Relaxed structures: Au3In with Pb on 2 of 6 In sites

The cell and atoms relaxed within their starting symmetry. The learned potential PET-MAD chose the sites of any additives.

The crystal (Au18In4Pb2), relaxed in r2SCAN:
24
Lattice="7.3034 -0.183 0.2861 3.155 6.8962 0.1611 0.9343 1.5252 9.3136" pbc="T T T"
Au 4.495 4.733 0.496
Au 2.171 2.946 0.66
Au 4.069 0.813 1.189
In 6.534 2.518 1.282
Au 0.97 0.446 1.459
Pb 9.329 5.284 2.722
Au 6.061 5.529 2.711
Au 4.436 3.194 2.946
Au 1.76 2.562 3.449
Au 6.558 1.226 3.853
In 3.79 0.718 4.26
Au 4.478 6.384 4.881
Pb 6.695 4.01 5.199
Au 3.366 3.854 5.545
Au 9.028 5.988 5.776
Au 1.266 1.919 6.134
Au 5.277 1.754 6.47
Au 6.641 6.487 7.246
In 3.59 6.257 7.644
Au 8.516 4.18 7.919
Au 5.381 4.047 8.057
In 3.115 2.133 8.25
Au 7.111 1.749 8.778
Au 8.462 6.521 9.597
